Relaxed crystal structures

Mo2N (P-31m), relaxed in r2SCAN:
{"group": "P-31m", "cell": {"a": 5.131, "c": 4.812}, "sites": [["Mo", "6k", 0.3239, 0, 0.2519], ["N", "1a", 0, 0, 0], ["N", "2d", "1/3", "2/3", 0.5]]}

Ti2N (R-3m), relaxed in r2SCAN:
{"group": "R-3m", "cell": {"a": 3.01, "c": 14.295}, "sites": [["Ti", "6c", 0, 0, 0.2546], ["N", "3a", 0, 0, 0]]}

Ti2N (P63mc), relaxed in r2SCAN:
{"group": "P6_3mc", "cell": {"a": 2.989, "c": 9.616}, "sites": [["Ti", "2a", 0, 0, 0.118], ["Ti", "2b", "1/3", "2/3", 0.3758], ["N", "2b", "1/3", "2/3", -0.0044]]}

Ti2N (Pnma), relaxed in r2SCAN:
{"group": "Pnma", "cell": {"a": 10.121, "b": 3.027, "c": 4.822}, "sites": [["Ti", "4c", 0.7806, 0.25, 0.1912], ["Ti", "4c", 0.9702, 0.25, 0.7525], ["N", "4c", 0.126, 0.25, 0.0307]]}
